Relaxed structures from a DFT study of the reaction Ru(dmbd)(CO)3 → Ru(dmbd)(CO)2* + CO* (dissociative adsorption; dmbd = 2,3-dimethylbutadiene) on Ru(0001), with a quarter layer of O in hcp hollows (2×2)

They can include metastable forms and reference structures, such as a clean host or a free molecule. Learned potentials proposed many of the starting structures, and made any amorphous part.

A slab (O4Ru64), relaxed in r2SCAN+rVV10 with the first 32 atoms held:
68
Lattice="10.788 0 0 -5.394 9.3427 0 0 0 25" pbc="T T F"
Ru 0 1.557 6
Ru 2.697 1.557 6
Ru 5.394 1.557 6
Ru 8.091 1.557 6
Ru -1.348 3.893 6
Ru 1.349 3.893 6
Ru 4.046 3.893 6
Ru 6.743 3.893 6
Ru -2.697 6.229 6
Ru 0 6.229 6
Ru 2.697 6.229 6
Ru 5.394 6.229 6
Ru -4.045 8.564 6
Ru -1.348 8.564 6
Ru 1.349 8.564 6
Ru 4.046 8.564 6
Ru 1.349 0.779 8.126
Ru 4.045 0.779 8.126
Ru 6.743 0.779 8.126
Ru 9.44 0.779 8.126
Ru 0 3.114 8.126
Ru 2.697 3.114 8.126
Ru 5.394 3.114 8.126
Ru 8.091 3.114 8.126
Ru -1.348 5.45 8.126
Ru 1.349 5.45 8.126
Ru 4.046 5.45 8.126
Ru 6.743 5.45 8.126
Ru -2.697 7.786 8.126
Ru 0 7.786 8.126
Ru 2.697 7.786 8.126
Ru 5.394 7.786 8.126
Ru -0.005 1.56 10.218
Ru 5.389 1.56 10.218
Ru -2.702 6.232 10.218
Ru 2.692 6.231 10.218
Ru 2.693 1.528 10.278
Ru 8.088 1.529 10.279
Ru -1.326 3.911 10.278
Ru 1.321 3.908 10.278
Ru 4.068 3.91 10.279
Ru 6.715 3.909 10.278
Ru -0.004 6.2 10.278
Ru 5.39 6.2 10.278
Ru -4.022 8.581 10.278
Ru -1.376 8.58 10.278
Ru 1.372 8.582 10.278
Ru 4.018 8.58 10.278
Ru 2.694 3.116 12.275
Ru 8.088 3.116 12.274
Ru -0.003 7.787 12.274
Ru 5.391 7.787 12.274
Ru 1.424 0.735 12.371
Ru 3.963 0.735 12.372
Ru 6.819 0.735 12.372
Ru 9.357 0.734 12.372
Ru -0.003 3.208 12.372
Ru 5.391 3.209 12.372
Ru -1.273 5.406 12.372
Ru 1.265 5.405 12.372
Ru 4.121 5.407 12.372
Ru 6.66 5.406 12.372
Ru -2.7 7.88 12.372
Ru 2.694 7.879 12.372
O -0.004 1.559 13.499
O 5.39 1.56 13.499
O -2.7 6.231 13.499
O 2.693 6.231 13.499

A slab (C9H10O7Ru65), relaxed in r2SCAN+rVV10 with the first 32 atoms held:
91
Lattice="10.788 0 0 -5.394 9.3427 0 0 0 25" pbc="T T F"
Ru 0 1.557 6
Ru 2.697 1.557 6
Ru 5.394 1.557 6
Ru 8.091 1.557 6
Ru -1.348 3.893 6
Ru 1.349 3.893 6
Ru 4.046 3.893 6
Ru 6.743 3.893 6
Ru -2.697 6.229 6
Ru 0 6.229 6
Ru 2.697 6.229 6
Ru 5.394 6.229 6
Ru -4.045 8.564 6
Ru -1.348 8.564 6
Ru 1.349 8.564 6
Ru 4.046 8.564 6
Ru 1.349 0.779 8.126
Ru 4.045 0.779 8.126
Ru 6.743 0.779 8.126
Ru 9.44 0.779 8.126
Ru 0 3.114 8.126
Ru 2.697 3.114 8.126
Ru 5.394 3.114 8.126
Ru 8.091 3.114 8.126
Ru -1.348 5.45 8.126
Ru 1.349 5.45 8.126
Ru 4.046 5.45 8.126
Ru 6.743 5.45 8.126
Ru -2.697 7.786 8.126
Ru 0 7.786 8.126
Ru 2.697 7.786 8.126
Ru 5.394 7.786 8.126
Ru 0.004 1.556 10.227
Ru 5.383 1.555 10.228
Ru -2.699 6.242 10.235
Ru 2.694 6.23 10.206
Ru 2.694 1.507 10.293
Ru 8.087 1.531 10.255
Ru -1.326 3.909 10.257
Ru 1.323 3.906 10.261
Ru 4.066 3.906 10.261
Ru 6.715 3.908 10.256
Ru -0.005 6.202 10.26
Ru 5.393 6.202 10.259
Ru -4.004 8.59 10.285
Ru -1.396 8.589 10.288
Ru 1.369 8.581 10.256
Ru 4.02 8.58 10.256
Ru 6.839 0.751 12.343
Ru 9.339 0.751 12.342
Ru 8.089 3.115 12.251
Ru -0.026 3.211 12.345
Ru 2.694 3.155 12.284
Ru 5.416 3.21 12.344
Ru -1.279 5.377 12.349
Ru 1.265 5.405 12.344
Ru 4.125 5.405 12.342
Ru 6.67 5.377 12.347
Ru 0.034 7.77 12.272
Ru 5.354 7.77 12.271
Ru 2.695 7.878 12.339
Ru 1.354 0.781 12.544
Ru 4.037 0.782 12.544
Ru -2.698 7.769 12.579
O 2.695 6.23 13.474
O -0.192 1.662 13.555
O 5.58 1.662 13.557
O -2.7 5.984 13.582
C 2.693 1.837 14.046
C -4.257 8.427 13.972
C -1.143 8.425 13.975
O 2.694 3.005 14.436
O -0.113 7.883 14.405
O 5.502 7.883 14.402
Ru 2.694 0.036 14.791
H 0.291 0.628 16.193
H 5.096 0.63 16.196
C 1.351 0.662 16.418
C 4.035 0.664 16.419
H -3.809 6.662 16.634
H -1.595 6.661 16.644
H 1.715 1.621 16.765
H 3.67 1.622 16.766
C -3.416 8.784 16.81
C -1.984 8.785 16.811
H -0.16 7.663 16.88
H 5.547 7.663 16.882
C -4.193 7.547 17.141
C -1.208 7.549 17.145
H -4.122 7.368 18.219
H -1.272 7.376 18.224

A slab (C9H10O7Ru65), relaxed in r2SCAN+rVV10 with the first 32 atoms held:
91
Lattice="10.788 0 0 -5.394 9.3427 0 0 0 25" pbc="T T F"
Ru 0 1.557 6
Ru 2.697 1.557 6
Ru 5.394 1.557 6
Ru 8.091 1.557 6
Ru -1.348 3.893 6
Ru 1.348 3.893 6
Ru 4.045 3.893 6
Ru 6.743 3.893 6
Ru -2.697 6.228 6
Ru 0 6.228 6
Ru 2.697 6.228 6
Ru 5.394 6.228 6
Ru -4.045 8.564 6
Ru -1.348 8.564 6
Ru 1.348 8.564 6
Ru 4.045 8.564 6
Ru 1.348 0.779 8.126
Ru 4.045 0.779 8.126
Ru 6.743 0.779 8.126
Ru 9.44 0.779 8.126
Ru 0 3.114 8.126
Ru 2.697 3.114 8.126
Ru 5.394 3.114 8.126
Ru 8.091 3.114 8.126
Ru -1.348 5.45 8.126
Ru 1.348 5.45 8.126
Ru 4.045 5.45 8.126
Ru 6.743 5.45 8.126
Ru -2.697 7.786 8.126
Ru 0 7.786 8.126
Ru 2.697 7.786 8.126
Ru 5.394 7.786 8.126
Ru -0.006 1.56 10.216
Ru 5.39 1.56 10.215
Ru -2.702 6.23 10.217
Ru 2.692 6.231 10.22
Ru 2.692 1.532 10.272
Ru 8.087 1.528 10.28
Ru -1.326 3.91 10.276
Ru 1.32 3.911 10.278
Ru 4.069 3.911 10.278
Ru 6.715 3.909 10.276
Ru -0.002 6.203 10.284
Ru 5.389 6.203 10.283
Ru -4.028 8.582 10.274
Ru -1.373 8.581 10.274
Ru 1.369 8.577 10.287
Ru 4.018 8.576 10.287
Ru 2.694 3.118 12.273
Ru 8.088 3.116 12.273
Ru -0.012 7.791 12.306
Ru 5.397 7.79 12.307
Ru -2.701 7.879 12.338
Ru 1.431 0.749 12.356
Ru 3.956 0.749 12.355
Ru 6.824 0.739 12.366
Ru 9.35 0.738 12.366
Ru -0.005 3.204 12.372
Ru 5.392 3.204 12.372
Ru -1.276 5.395 12.365
Ru 1.27 5.397 12.374
Ru 4.116 5.397 12.373
Ru 6.662 5.395 12.365
Ru 2.693 7.875 12.369
O -0.008 1.541 13.5
O 5.392 1.542 13.5
O -2.701 6.237 13.494
O 2.693 6.234 13.506
O -0.332 7.869 14.747
O 5.704 7.85 14.735
H 3.641 2.534 15.303
C -1.274 8.175 15.349
H 1.548 2.52 15.36
C -4.153 8.16 15.352
H 5.128 1.94 16.033
H 0.114 1.833 16.117
C 1.101 2.249 16.316
C 4.126 2.307 16.252
Ru -2.715 8.609 16.519
H 4.225 3.247 16.806
H 0.965 3.171 16.893
C 1.938 1.3 17.113
C 3.361 1.327 17.084
C -2.689 6.961 17.484
H 0.264 0.165 17.842
H 5.104 0.261 17.751
C 1.337 0.287 17.938
C 4.032 0.339 17.887
O -2.675 5.998 18.1
H 1.714 0.108 18.937
H 3.702 0.152 18.902

A slab (C9H10O7Ru65), relaxed in r2SCAN+rVV10 with the first 32 atoms held:
91
Lattice="10.788 0 0 -5.394 9.3427 0 0 0 25" pbc="T T F"
Ru 0 1.557 6
Ru 2.697 1.557 6
Ru 5.394 1.557 6
Ru 8.091 1.557 6
Ru -1.348 3.893 6
Ru 1.349 3.893 6
Ru 4.046 3.893 6
Ru 6.743 3.893 6
Ru -2.697 6.229 6
Ru 0 6.229 6
Ru 2.697 6.229 6
Ru 5.394 6.229 6
Ru -4.045 8.564 6
Ru -1.348 8.564 6
Ru 1.349 8.564 6
Ru 4.046 8.564 6
Ru 1.349 0.779 8.126
Ru 4.045 0.779 8.126
Ru 6.743 0.779 8.126
Ru 9.44 0.779 8.126
Ru 0 3.114 8.126
Ru 2.697 3.114 8.126
Ru 5.394 3.114 8.126
Ru 8.091 3.114 8.126
Ru -1.348 5.45 8.126
Ru 1.349 5.45 8.126
Ru 4.046 5.45 8.126
Ru 6.743 5.45 8.126
Ru -2.697 7.786 8.126
Ru 0 7.786 8.126
Ru 2.697 7.786 8.126
Ru 5.394 7.786 8.126
Ru -0.012 1.563 10.231
Ru 5.401 1.552 10.188
Ru -2.693 6.228 10.179
Ru 2.699 6.23 10.226
Ru 2.691 1.534 10.255
Ru 8.095 1.558 10.301
Ru -1.346 3.89 10.289
Ru 1.323 3.906 10.28
Ru 4.061 3.917 10.268
Ru 6.73 3.91 10.256
Ru -0.004 6.204 10.274
Ru 5.388 6.207 10.261
Ru -4.03 8.582 10.254
Ru -1.374 8.573 10.263
Ru 1.37 8.574 10.27
Ru 4.021 8.581 10.279
Ru 1.385 0.751 12.346
Ru 2.682 3.117 12.292
Ru 6.725 5.493 12.329
Ru 0.012 7.778 12.273
Ru 5.381 7.774 12.279
Ru 3.979 0.735 12.373
Ru 6.818 0.703 12.355
Ru 9.361 0.729 12.382
Ru 5.379 3.098 12.371
Ru -0.013 3.204 12.374
Ru 8.019 3.153 12.442
Ru -1.266 5.406 12.364
Ru 1.258 5.411 12.364
Ru -2.725 7.848 12.389
Ru 2.698 7.868 12.367
Ru 4.141 5.428 12.458
O 5.442 1.411 13.534
O -0.016 1.57 13.509
O -2.611 6.227 13.532
O 2.629 6.26 13.53
C -2.314 9.124 13.94
C 4.232 3.826 13.976
O 3.181 3.322 14.398
C 7.634 2.965 14.54
Ru 6.073 4.343 14.572
O -2.32 9.143 15.117
O 8.16 2.288 15.338
H 4.738 7.336 15.447
H -4.316 7.746 15.467
H -2.671 6.019 15.733
H 3.24 5.823 15.892
C 5.675 7.226 15.997
C 7.372 5.33 16.108
C 6.045 5.791 16.22
H 4.744 2.656 16.472
C 5.503 3.43 16.502
C 5.053 4.78 16.482
H 2.979 4.27 16.691
H 7.743 4.53 16.735
C 3.613 5.152 16.666
H 6.434 3.139 16.968
H 5.546 7.729 16.962
H 3.52 5.67 17.626

A slab (C9H10O7Ru65), relaxed in r2SCAN+rVV10 with the first 32 atoms held:
91
Lattice="10.788 0 0 -5.394 9.3427 0 0 0 25" pbc="T T F"
Ru 0 1.557 6
Ru 2.697 1.557 6
Ru 5.394 1.557 6
Ru 8.091 1.557 6
Ru -1.348 3.893 6
Ru 1.349 3.893 6
Ru 4.046 3.893 6
Ru 6.743 3.893 6
Ru -2.697 6.229 6
Ru 0 6.229 6
Ru 2.697 6.229 6
Ru 5.394 6.229 6
Ru -4.045 8.564 6
Ru -1.348 8.564 6
Ru 1.349 8.564 6
Ru 4.046 8.564 6
Ru 1.349 0.779 8.126
Ru 4.045 0.779 8.126
Ru 6.743 0.779 8.126
Ru 9.44 0.779 8.126
Ru 0 3.114 8.126
Ru 2.697 3.114 8.126
Ru 5.394 3.114 8.126
Ru 8.091 3.114 8.126
Ru -1.348 5.45 8.126
Ru 1.349 5.45 8.126
Ru 4.046 5.45 8.126
Ru 6.743 5.45 8.126
Ru -2.697 7.786 8.126
Ru 0 7.786 8.126
Ru 2.697 7.786 8.126
Ru 5.394 7.786 8.126
Ru -0.009 1.561 10.196
Ru 5.392 1.558 10.229
Ru -1.333 3.909 10.247
Ru -2.71 6.236 10.196
Ru -0.002 6.201 10.228
Ru 2.684 6.234 10.217
Ru -1.375 8.577 10.244
Ru 2.697 1.538 10.267
Ru 8.082 1.54 10.277
Ru 1.322 3.916 10.278
Ru 4.064 3.909 10.277
Ru 6.716 3.904 10.275
Ru 5.399 6.204 10.269
Ru -4.015 8.576 10.28
Ru 1.372 8.578 10.259
Ru 4.022 8.579 10.269
Ru 4.007 0.762 12.346
Ru 2.702 3.116 12.304
Ru 8.107 3.124 12.281
Ru -1.318 5.428 12.335
Ru 5.378 7.779 12.273
Ru 1.408 0.741 12.396
Ru 9.369 0.728 12.356
Ru 6.83 0.753 12.365
Ru -0.018 3.143 12.41
Ru 5.4 3.218 12.363
Ru 4.145 5.414 12.36
Ru 6.676 5.409 12.369
Ru -2.681 7.834 12.424
Ru 0.011 7.789 12.393
Ru 2.715 7.877 12.361
Ru 1.291 5.421 12.453
O -0.059 1.475 13.549
O 5.413 1.611 13.509
O 2.805 6.28 13.525
O -2.73 6.16 13.592
C 1.22 3.977 14.039
C -3.145 9.094 13.968
C 0.184 8.112 14.229
O 2.213 3.39 14.469
Ru -0.48 4.729 14.556
O -3.135 9.111 15.145
O 0.313 8.389 15.343
H 9.274 2.207 15.372
H 7.253 3.318 15.607
C -0.943 3.026 15.79
H 7.204 5.072 15.845
H -2.342 6.925 16.128
H 0.018 2.73 16.198
C 7.615 4.139 16.229
C -1.673 4.143 16.28
C 0.451 5.365 16.435
H 0.949 6.324 16.503
C -0.952 5.337 16.631
H 1.077 4.509 16.657
C -1.716 6.588 16.957
H 7.218 3.988 17.238
H -1.044 7.399 17.22
H -2.383 6.394 17.801

A slab (C9H10O7Ru65), relaxed in r2SCAN+rVV10 with the first 32 atoms held:
91
Lattice="10.788 0 0 -5.394 9.3427 0 0 0 25" pbc="T T F"
Ru 0 1.557 6
Ru 2.697 1.557 6
Ru 5.394 1.557 6
Ru 8.091 1.557 6
Ru -1.348 3.893 6
Ru 1.349 3.893 6
Ru 4.046 3.893 6
Ru 6.743 3.893 6
Ru -2.697 6.229 6
Ru 0 6.229 6
Ru 2.697 6.229 6
Ru 5.394 6.229 6
Ru -4.045 8.564 6
Ru -1.348 8.564 6
Ru 1.349 8.564 6
Ru 4.046 8.564 6
Ru 1.349 0.779 8.126
Ru 4.045 0.779 8.126
Ru 6.743 0.779 8.126
Ru 9.44 0.779 8.126
Ru 0 3.114 8.126
Ru 2.697 3.114 8.126
Ru 5.394 3.114 8.126
Ru 8.091 3.114 8.126
Ru -1.348 5.45 8.126
Ru 1.349 5.45 8.126
Ru 4.046 5.45 8.126
Ru 6.743 5.45 8.126
Ru -2.697 7.786 8.126
Ru 0 7.786 8.126
Ru 2.697 7.786 8.126
Ru 5.394 7.786 8.126
Ru -0.015 1.562 10.202
Ru 5.406 1.567 10.202
Ru 6.717 3.913 10.232
Ru -2.684 6.234 10.225
Ru 2.688 6.232 10.214
Ru 5.394 6.205 10.246
Ru 2.695 1.533 10.28
Ru 8.089 1.533 10.258
Ru -1.331 3.913 10.26
Ru 1.323 3.895 10.281
Ru 4.075 3.9 10.275
Ru -0.007 6.199 10.273
Ru -4.027 8.582 10.261
Ru -1.374 8.575 10.254
Ru 1.37 8.58 10.265
Ru 4.028 8.578 10.273
Ru 2.683 3.126 12.306
Ru 6.685 5.439 12.347
Ru 0.006 7.785 12.261
Ru 5.383 7.769 12.275
Ru 1.397 0.722 12.413
Ru 4.005 0.718 12.402
Ru 6.799 0.728 12.362
Ru 9.382 0.723 12.363
Ru 8.087 3.116 12.406
Ru -0.003 3.192 12.363
Ru -1.276 5.413 12.373
Ru 1.24 5.406 12.354
Ru 4.088 5.453 12.402
Ru -2.705 7.829 12.352
Ru 2.689 7.888 12.355
Ru 5.392 3.165 12.463
O -0.032 1.577 13.531
O 2.581 6.283 13.502
O 5.458 1.467 13.575
O -2.666 6.234 13.563
C 2.719 0.461 13.963
C 4.153 3.96 14.017
C 8.283 2.813 14.241
O 3.127 3.434 14.454
Ru 5.663 5.019 14.571
O 2.742 0.455 15.138
O 8.454 2.548 15.352
H 3.943 7.116 15.409
H 5.896 8.329 15.724
C 4.371 6.206 15.813
H -3.348 7.504 15.958
H -2.342 5.496 16.183
H 3.638 5.499 16.186
C 5.69 6.285 16.336
C -4.366 7.591 16.331
C 5.724 3.83 16.412
H 6.317 2.926 16.454
H 4.667 3.69 16.609
C 6.376 5.063 16.659
C -2.95 5.114 17.008
H 8.208 4.129 17.277
H -4.307 7.988 17.35
H -2.803 5.792 17.852

A slab (C9H10O7Ru65), relaxed in r2SCAN+rVV10 with the first 32 atoms held:
91
Lattice="10.788 0 0 -5.394 9.3427 0 0 0 25" pbc="T T F"
Ru 0 1.557 6
Ru 2.697 1.557 6
Ru 5.394 1.557 6
Ru 8.091 1.557 6
Ru -1.348 3.893 6
Ru 1.348 3.893 6
Ru 4.045 3.893 6
Ru 6.743 3.893 6
Ru -2.697 6.228 6
Ru 0 6.228 6
Ru 2.697 6.228 6
Ru 5.394 6.228 6
Ru -4.045 8.564 6
Ru -1.348 8.564 6
Ru 1.348 8.564 6
Ru 4.045 8.564 6
Ru 1.348 0.779 8.126
Ru 4.045 0.779 8.126
Ru 6.743 0.779 8.126
Ru 9.44 0.779 8.126
Ru 0 3.114 8.126
Ru 2.697 3.114 8.126
Ru 5.394 3.114 8.126
Ru 8.091 3.114 8.126
Ru -1.348 5.45 8.126
Ru 1.348 5.45 8.126
Ru 4.045 5.45 8.126
Ru 6.743 5.45 8.126
Ru -2.697 7.786 8.126
Ru 0 7.786 8.126
Ru 2.697 7.786 8.126
Ru 5.394 7.786 8.126
Ru -0.006 1.552 10.209
Ru 5.393 1.561 10.219
Ru -2.714 6.237 10.2
Ru 2.692 6.23 10.235
Ru 5.393 6.197 10.246
Ru -4.02 8.581 10.247
Ru 4.014 8.585 10.249
Ru 2.692 1.536 10.272
Ru 8.089 1.542 10.282
Ru -1.318 3.915 10.273
Ru 1.321 3.914 10.262
Ru 4.067 3.91 10.27
Ru 6.727 3.903 10.276
Ru 0.003 6.198 10.272
Ru -1.37 8.574 10.275
Ru 1.369 8.579 10.276
Ru 1.425 0.72 12.347
Ru 3.966 0.735 12.348
Ru 2.722 3.104 12.276
Ru 8.117 3.131 12.292
Ru 6.658 5.394 12.349
Ru -0.003 7.815 12.293
Ru -2.706 7.883 12.343
Ru 6.824 0.745 12.364
Ru 9.351 0.736 12.357
Ru -0.009 3.139 12.411
Ru 5.404 3.204 12.359
Ru -1.322 5.427 12.387
Ru 4.135 5.42 12.355
Ru 5.393 7.789 12.384
Ru 2.714 7.88 12.357
Ru 1.299 5.434 12.58
O -0.008 1.445 13.517
O 5.385 1.556 13.493
O -2.788 6.27 13.492
O 2.845 6.312 13.559
C 1.432 3.785 13.996
C -0.019 6.373 14.068
C 5.405 7.818 14.261
O 2.444 3.198 14.401
O -0.058 7.543 14.454
Ru -0.225 4.574 14.679
H 7.775 3.832 15.196
O 5.407 7.842 15.412
C -2.036 3.802 15.672
H 9.082 2.808 15.956
H 7.312 5.972 16.009
H -2.094 7.065 16.084
C -1.619 4.966 16.371
C -2.525 6.153 16.502
C 0.553 3.889 16.61
H 0.169 2.877 16.695
H 1.615 3.985 16.799
C -0.261 5.024 16.84
H -0.124 7.174 17.043
H 1.382 6.296 17.334
C 0.301 6.264 17.462
H -2.718 6.339 17.564
H 0.092 6.258 18.537
